Relaxed crystal structures

PbSnS2 (Cm), relaxed in r2SCAN+rVV10:
{"group": "Cm", "cell": {"a": 11.584, "b": 4.049, "c": 4.302, "beta": 88.48}, "sites": [["Sn", "2a", 0.124, 0, 0], ["Pb", "2a", 0.8781, 0, 0.4988], ["S", "2a", 0.3415, 0, 0.0556], ["S", "2a", 0.6399, 0, 0.5927]]}
